Relaxed structures from a DFT study of interstitial Pd in SiC (P63mc)

They can include metastable forms and reference structures, such as a clean host or a free molecule. Learned potentials proposed many of the starting structures, and made any amorphous part.

A periodic cell (C48PdSi48, charge +2, net moment 2 μB), relaxed in DD-RSH-CAM:
97
Lattice="0 0 10.0772 9.2335 5.3309 0 0 10.6619 0" pbc="T T T"
C 4.73 2.731 1.834
C 1.537 7.864 1.836
C 7.579 8.061 1.836
C 1.536 2.697 1.871
C 3.086 5.31 1.889
C 6.167 5.349 1.889
C 9.204 5.314 1.871
C 4.593 7.996 1.889
C 3.104 10.644 1.871
C 9.221 10.641 1.889
C 6.142 10.68 1.889
C 7.716 13.328 1.89
Si 3.28 1.893 2.426
Si 9.028 7.223 2.426
Si 1.536 9.538 2.428
Si 7.676 4.432 2.536
Si 1.537 4.46 2.536
Si 4.64 4.476 2.523
Si 3.092 7.067 2.523
Si 6.11 7.112 2.523
Si 4.631 9.762 2.536
Si 7.666 9.807 2.523
Si 6.197 12.442 2.523
Si 9.214 12.398 2.524
Pd 1.538 0.889 3.278
C 4.62 4.446 4.412
C 7.676 4.432 4.423
C 1.538 4.46 4.423
C 3.078 7.101 4.413
C 6.148 7.109 4.413
C 4.632 9.763 4.423
C 7.689 9.777 4.413
C 6.16 12.439 4.412
C 9.231 12.431 4.413
C 3.12 1.801 4.455
C 9.188 7.132 4.454
C 1.537 9.721 4.453
Si 3.087 5.332 5.048
Si 6.148 5.338 5.048
Si 4.613 7.987 5.048
Si 6.162 10.668 5.047
Si 9.223 10.662 5.048
Si 7.697 13.317 5.048
Si 1.538 2.739 5.113
Si 4.657 2.689 5.06
Si 9.167 5.292 5.113
Si 1.538 7.948 5.06
Si 7.652 8.019 5.059
Si 3.142 10.624 5.112
C 4.625 2.67 6.936
C 3.083 5.327 6.928
C 6.155 5.336 6.928
C 1.539 7.985 6.936
C 4.611 7.993 6.928
C 7.685 8.001 6.936
C 6.155 10.667 6.928
C 9.228 10.658 6.928
C 7.699 13.323 6.928
C 1.539 2.671 6.962
C 9.227 5.327 6.961
C 3.083 10.658 6.961
Si 1.539 0.888 7.566
Si 3.09 3.561 7.567
Si 6.172 3.562 7.554
Si 1.539 6.201 7.554
Si 4.617 6.219 7.563
Si 7.682 6.225 7.567
Si 0 8.87 7.567
Si 3.079 8.87 7.567
Si 6.14 8.893 7.554
Si 9.222 8.892 7.567
Si 7.695 11.55 7.563
Si 4.63 11.556 7.567
C 6.18 3.567 9.44
C 1.54 6.193 9.44
C 6.134 8.898 9.44
C 1.54 0.888 9.456
C 3.088 3.553 9.457
C 4.617 6.219 9.458
C 7.692 6.228 9.457
C 0.007 8.878 9.457
C 3.073 8.877 9.457
C 9.225 8.883 9.457
C 4.621 11.559 9.457
C 7.695 11.55 9.458
Si 0 -0.001 10.047
Si 1.539 2.665 10.047
Si 4.648 2.683 10.028
Si 1.539 7.96 10.029
Si 7.663 8.014 10.029
Si 3.078 10.661 10.047
Si 3.082 5.326 10.074
Si 6.157 5.337 10.074
Si 4.61 7.995 10.074
Si 6.153 10.667 10.074
Si 9.229 10.657 10.074
Si 7.701 13.326 10.074

A periodic cell (C48PdSi48), relaxed in HSE06:
97
Lattice="0 0 10.0772 9.2335 5.3309 0 0 10.6619 0" pbc="T T T"
Si 0.013 5.336 -0.001
Si 6.176 5.322 0
Si 7.711 7.989 0.008
C 4.607 2.699 1.837
C 7.766 13.365 1.828
C 0.022 0.017 1.878
C 1.531 2.686 1.859
C 0.012 5.339 1.887
C 3.08 5.337 1.878
C 6.179 5.325 1.887
C 1.561 8.001 1.883
C 4.632 7.954 1.862
C 7.706 7.997 1.891
C 3.088 10.658 1.872
C 6.178 10.686 1.882
Si 0.016 1.788 2.514
Si 3.056 1.806 2.482
Si 1.546 4.452 2.514
Si 4.622 4.461 2.504
Si 0.022 7.118 2.509
Si 3.086 7.103 2.518
Si 6.174 7.097 2.518
Si 4.628 9.711 2.475
Si 1.551 9.78 2.502
Si 7.705 9.781 2.505
Si 6.214 12.57 2.452
Si 7.728 15.118 2.52
Pd 4.88 11.5 4.193
C 6.243 12.936 4.281
C 0.031 1.782 4.407
C 2.989 1.849 4.39
C 1.539 4.456 4.407
C 7.761 4.499 4.413
C 4.585 4.574 4.396
C 0.025 7.111 4.406
C 3.058 7.096 4.411
C 6.185 7.087 4.413
C 4.569 9.535 4.411
C 7.791 9.704 4.403
C 1.517 9.757 4.397
Si 0.028 0.029 5.035
Si 1.525 2.698 5.041
Si 0.028 5.345 5.036
Si 6.194 5.331 5.024
Si 3.044 5.36 5.035
Si 7.734 7.94 5.036
Si 1.551 7.99 5.03
Si 7.771 13.393 5.044
Si 4.631 2.891 5.075
Si 4.616 7.881 5.068
Si 2.977 10.615 5.087
Si 6.285 10.282 5.199
C 1.546 2.671 6.927
C 4.634 2.692 6.936
C 0.019 5.331 6.922
C 3.083 5.33 6.923
C 6.178 5.324 6.917
C 1.559 7.995 6.919
C 7.712 7.982 6.928
C 0.025 10.667 6.923
C 3.083 10.652 6.943
C 7.726 13.329 6.932
C 4.633 7.961 6.951
C 6.198 10.609 7
Si 4.636 11.551 7.529
Si 1.549 0.898 7.566
Si 0.01 3.554 7.558
Si 3.079 3.56 7.558
Si 1.554 6.221 7.559
Si 4.631 6.189 7.564
Si 7.716 6.207 7.559
Si 6.173 8.832 7.608
Si 0.031 8.891 7.553
Si 3.097 8.866 7.564
Si 7.73 11.552 7.563
Si 6.188 14.218 7.558
C 0.003 3.559 9.447
C 3.079 3.56 9.438
C 1.552 6.222 9.45
C 4.633 6.195 9.449
C 0.038 8.897 9.434
C 1.555 11.558 9.45
C 4.634 11.553 9.43
C 7.718 11.556 9.448
C 6.181 14.215 9.443
C 7.712 6.215 9.451
C 3.1 8.877 9.451
C 6.169 8.866 9.48
Si 4.623 2.677 10.046
Si 7.736 13.342 10.045
Si 1.543 2.676 10.061
Si 3.086 5.329 10.073
Si 1.559 7.999 10.074
Si 4.629 7.97 10.068
Si 0.022 10.668 10.072
Si 3.095 10.662 10.063
Si 6.175 10.667 10.07

A periodic cell (C48PdSi48), relaxed in DD-RSH-CAM:
97
Lattice="0 0 10.0772 9.2335 5.3309 0 0 10.6619 0" pbc="T T T"
Si 6.176 5.322 0
Si 7.711 7.989 0.008
C 4.608 2.697 1.838
C 7.766 13.364 1.828
C 0.022 0.017 1.878
C 1.531 2.686 1.859
C 0.012 5.339 1.887
C 3.081 5.336 1.878
C 6.179 5.325 1.887
C 1.561 8.001 1.883
C 4.632 7.954 1.861
C 7.706 7.997 1.891
C 3.09 10.658 1.873
C 6.178 10.686 1.882
Si 0.016 1.788 2.514
Si 3.056 1.806 2.483
Si 1.546 4.452 2.514
Si 4.622 4.46 2.505
Si 0.022 7.118 2.51
Si 3.086 7.103 2.518
Si 6.174 7.097 2.518
Si 4.628 9.71 2.476
Si 1.552 9.78 2.503
Si 7.705 9.781 2.505
Si 6.214 12.57 2.452
Si 7.728 15.118 2.52
Pd 4.884 11.502 4.194
C 6.243 12.942 4.279
C 0.031 1.783 4.407
C 2.988 1.849 4.391
C 1.538 4.456 4.408
C 7.761 4.499 4.414
C 4.584 4.574 4.397
C 0.024 7.112 4.406
C 3.058 7.096 4.412
C 6.184 7.087 4.413
C 4.566 9.535 4.41
C 7.79 9.705 4.403
C 1.516 9.757 4.398
Si 0.027 0.03 5.034
Si 1.524 2.699 5.041
Si 0.028 5.345 5.036
Si 6.194 5.33 5.024
Si 3.044 5.361 5.035
Si 7.733 7.94 5.036
Si 1.551 7.99 5.03
Si 7.771 13.393 5.044
Si 4.63 2.889 5.073
Si 4.616 7.881 5.068
Si 2.979 10.615 5.085
Si 6.283 10.285 5.197
C 1.546 2.671 6.927
C 4.635 2.692 6.935
C 0.019 5.331 6.922
C 3.082 5.33 6.923
C 6.178 5.324 6.917
C 1.559 7.995 6.919
C 7.712 7.982 6.928
C 0.025 10.667 6.923
C 3.083 10.653 6.942
C 7.726 13.329 6.932
C 4.633 7.962 6.95
C 6.197 10.61 7
Si 4.636 11.551 7.53
Si 1.55 0.897 7.565
Si 0.01 3.554 7.558
Si 3.08 3.56 7.558
Si 1.554 6.221 7.559
Si 4.631 6.189 7.564
Si 7.716 6.207 7.559
Si 6.173 8.832 7.607
Si 0.031 8.891 7.553
Si 3.097 8.867 7.564
Si 7.73 11.552 7.563
Si 6.188 14.218 7.557
C 0.003 3.559 9.447
C 3.079 3.56 9.438
C 1.552 6.222 9.45
C 4.633 6.195 9.449
C 0.038 8.897 9.434
C 4.634 11.553 9.431
C 7.718 11.556 9.448
C 6.181 14.214 9.444
C 7.712 6.215 9.451
C 3.1 8.877 9.451
C 6.17 8.866 9.479
C 1.556 11.558 9.45
Si 4.623 2.677 10.047
Si 7.736 13.341 10.044
Si 1.544 2.676 10.061
Si 0.013 5.335 10.076
Si 3.086 5.329 10.073
Si 1.559 7.999 10.074
Si 4.63 7.969 10.068
Si 0.022 10.667 10.072
Si 3.096 10.662 10.064
Si 6.175 10.666 10.07

A periodic cell (C48PdSi48, charge +1, atomic moments summing to 0.6 μB), relaxed in r2SCAN:
97
Lattice="0 0 10.0772 9.2335 5.3309 0 0 10.6619 0" pbc="T T T"
Si 9.226 10.669 0.005
C 3.092 10.63 1.829
C 4.679 13.359 1.811
C 1.558 2.667 1.873
C 3.08 5.323 1.884
C 6.159 5.334 1.879
C 9.226 5.327 1.87
C 1.546 7.964 1.856
C 4.617 7.987 1.877
C 7.662 8.016 1.859
C 6.158 10.669 1.878
C 9.23 10.664 1.888
C 7.707 13.327 1.872
Si 3.196 12.432 2.396
Si 1.536 4.441 2.498
Si 4.624 4.443 2.499
Si 0.003 7.109 2.505
Si 3.082 7.097 2.506
Si 6.146 7.105 2.505
Si 9.177 7.131 2.458
Si 1.54 9.723 2.464
Si 4.625 9.763 2.487
Si 7.687 9.782 2.509
Si 6.176 12.445 2.503
Si 7.692 15.098 2.495
Pd 1.682 1.109 4.204
C 3.554 12.287 4.253
C 4.613 4.443 4.399
C 7.651 4.418 4.393
C 1.51 4.54 4.4
C 0.005 7.12 4.399
C 3.082 7.089 4.402
C 6.134 7.096 4.402
C 9.029 7.149 4.4
C 1.538 9.643 4.381
C 4.701 9.698 4.387
C 7.683 9.784 4.407
C 6.229 12.444 4.402
Si 3.089 5.333 5.041
Si 6.139 5.335 5.031
Si 1.544 7.941 5.045
Si 4.614 7.946 5.037
Si 6.178 10.68 5.027
Si 9.185 10.716 5.038
Si 7.723 13.32 5.034
Si 7.597 8.035 5.066
Si 3.24 10.479 5.133
Si 4.735 13.355 5.054
Si 9.115 15.919 5.094
Si 1.221 2.963 5.209
C 4.624 2.675 6.927
C 3.075 5.334 6.92
C 6.151 5.336 6.914
C 9.217 5.326 6.94
C 1.535 7.986 6.925
C 4.612 7.988 6.92
C 7.667 8.008 6.943
C 6.154 10.668 6.913
C 9.218 10.673 6.926
C 7.699 13.333 6.917
C 1.501 2.709 6.992
C 3.096 10.641 6.961
Si 1.534 0.888 7.539
Si 3.087 3.572 7.556
Si 6.169 3.566 7.552
Si 1.534 6.214 7.559
Si 4.615 6.216 7.558
Si 7.676 6.228 7.564
Si 0.002 8.872 7.565
Si 3.077 8.854 7.571
Si 6.133 8.897 7.563
Si 9.182 8.919 7.607
Si 4.633 11.559 7.558
Si 7.685 11.563 7.558
C 1.54 0.89 9.43
C 3.085 3.555 9.44
C 6.18 3.568 9.428
C 1.538 6.206 9.445
C 4.617 6.216 9.448
C 7.691 6.229 9.447
C 0.009 8.884 9.447
C 3.077 8.865 9.442
C 6.139 8.895 9.446
C 4.623 11.558 9.437
C 7.694 11.556 9.447
C 9.216 8.895 9.473
Si 4.645 2.681 10.028
Si 3.083 10.647 10.036
Si 1.539 2.67 10.058
Si 3.079 5.326 10.071
Si 6.159 5.334 10.069
Si 9.231 5.333 10.059
Si 1.54 7.98 10.059
Si 4.613 7.99 10.07
Si 7.671 8.006 10.064
Si 6.153 10.669 10.069
Si 7.703 13.332 10.065

A periodic cell (C48PdSi48, charge +1, atomic moments summing to 0.6 μB), relaxed in r2SCAN:
97
Lattice="0 0 10.0772 9.2335 5.3309 0 0 10.6619 0" pbc="T T T"
Si 6.166 5.334 0.005
C 1.534 2.594 1.811
C 9.199 10.663 1.831
C 4.608 2.666 1.883
C 3.071 5.313 1.873
C 6.157 5.332 1.888
C 1.539 8.003 1.871
C 4.65 8.016 1.86
C 7.699 7.99 1.879
C 3.077 10.655 1.879
C 6.148 10.665 1.877
C 7.663 13.336 1.856
C 9.225 15.98 1.871
Si 1.474 4.34 2.394
Si 4.615 4.442 2.498
Si 3.126 7.143 2.459
Si 6.164 7.108 2.51
Si 9.226 7.084 2.501
Si 1.533 9.775 2.496
Si 4.617 9.783 2.509
Si 7.678 9.769 2.489
Si 3.073 12.428 2.498
Si 6.143 12.438 2.505
Si 9.188 12.46 2.466
Si 7.691 15.099 2.506
Pd 1.662 5.977 4.204
C 1.165 4.103 4.253
C 4.713 4.414 4.399
C 9.201 7.041 4.399
C 6.169 7.113 4.408
C 3.217 7.263 4.401
C 7.589 9.741 4.39
C 1.536 9.822 4.393
C 4.615 9.808 4.405
C 3.08 12.439 4.398
C 6.141 12.445 4.402
C 9.122 12.506 4.382
C 7.696 15.095 4.4
Si 6.221 5.347 5.038
Si 7.698 7.969 5.027
Si 3.086 10.673 5.031
Si 6.111 10.69 5.035
Si 4.614 13.314 5.04
Si 7.646 13.352 5.044
Si 9.212 15.97 5.033
Si 1.502 2.545 5.054
Si 1.534 8.136 5.093
Si 4.698 8.066 5.065
Si 8.995 10.617 5.135
Si 3.498 5.459 5.208
C 1.544 2.656 6.926
C 6.173 5.339 6.926
C 1.544 8.013 6.939
C 4.642 8.015 6.942
C 7.7 7.995 6.913
C 0.003 10.655 6.917
C 3.084 10.663 6.914
C 6.152 10.671 6.919
C 4.621 13.328 6.919
C 7.688 13.336 6.925
C 3.136 5.342 6.991
C 9.208 10.657 6.962
Si 1.543 6.225 7.538
Si 0 3.535 7.558
Si 3.091 3.538 7.556
Si 6.155 3.562 7.559
Si 4.673 6.249 7.608
Si 7.711 6.222 7.558
Si 3.096 8.898 7.564
Si 6.179 8.901 7.563
Si 1.543 11.534 7.551
Si 4.616 11.554 7.558
Si 7.67 11.568 7.571
Si 9.224 14.221 7.564
C 0.005 3.547 9.437
C 3.076 3.549 9.44
C 6.146 3.564 9.445
C 1.541 6.219 9.43
C 7.701 6.22 9.448
C 3.089 8.886 9.447
C 6.174 8.897 9.446
C 1.54 11.524 9.428
C 4.615 11.553 9.448
C 7.68 11.563 9.443
C 9.23 14.211 9.446
C 4.636 6.232 9.474
Si 1.539 2.634 10.028
Si 9.219 10.665 10.037
Si 4.613 2.668 10.07
Si 3.082 5.33 10.057
Si 1.543 7.998 10.059
Si 4.637 8.014 10.064
Si 7.702 7.996 10.069
Si 0 10.653 10.065
Si 3.08 10.659 10.069
Si 6.153 10.669 10.071
Si 7.681 13.336 10.059
